Relaxed structures: Sc2Mn2CSi2

In Sc2Mn2CSi2, the spins of the Mn atoms were started parallel, alternating in sign from one plane of Mn to the next, or absent. Indices refer to the conventional cell of the ordered crystal (C2/m). The atoms, the lattice and the sizes of the moments relaxed in each state.

Sc2Mn2CSi2 (C2/m), spins ferromagnetic, relaxed in PBEsol (Quantum ESPRESSO):
{"group": "C2/m", "cell": {"a": 10.155, "b": 3.573, "c": 6.493, "beta": 126.02}, "sites": [["C", "2a", 0, 0, 0], ["Mn", "4i", 0.2028, 0, 0.085], ["Sc", "4i", 0.0673, 0.5, 0.2884], ["Si", "4i", 0.1427, 0, 0.677]]}

Sc2Mn2CSi2 (C2/m), no spin, relaxed in r2SCAN (VASP):
{"group": "C2/m", "cell": {"a": 10.185, "b": 3.68, "c": 6.496, "beta": 126.99}, "sites": [["C", "2a", 0, 0, 0], ["Mn", "4i", 0.2042, 0, 0.0896], ["Sc", "4i", 0.0664, 0.5, 0.2903], ["Si", "4i", 0.1457, 0, 0.6863]]}

Sc2Mn2CSi2 (C2/m), no spin, relaxed in PBEsol (Quantum ESPRESSO):
{"group": "C2/m", "cell": {"a": 10.079, "b": 3.625, "c": 6.436, "beta": 126.18}, "sites": [["C", "2a", 0, 0, 0], ["Mn", "4i", 0.2044, 0, 0.087], ["Sc", "4i", 0.0663, 0.5, 0.2885], ["Si", "4i", 0.1445, 0, 0.6803]]}
